Relaxed crystal structures

Sc2CuSb4 (P-4m2), relaxed in r2SCAN:
{"group": "P-4m2", "cell": {"a": 4.232, "c": 9.036}, "sites": [["Sc", "2g", 0, 0.5, 0.239], ["Cu", "1a", 0, 0, 0], ["Sb", "1c", 0.5, 0.5, 0.5], ["Sb", "1d", 0, 0, 0.5], ["Sb", "2g", 0, 0.5, 0.8508]]}
